Relaxed crystal structures

CaGdFeH6 (F-43m), relaxed in r2SCAN:
{"group": "F-43m", "cell": {"a": 6.972}, "sites": [["Ca", "4a", 0, 0, 0], ["Gd", "4b", 0.5, 0.5, 0.5], ["Fe", "4c", 0.25, 0.25, 0.25], ["H", "24g", 0.0162, 0.25, 0.25]]}
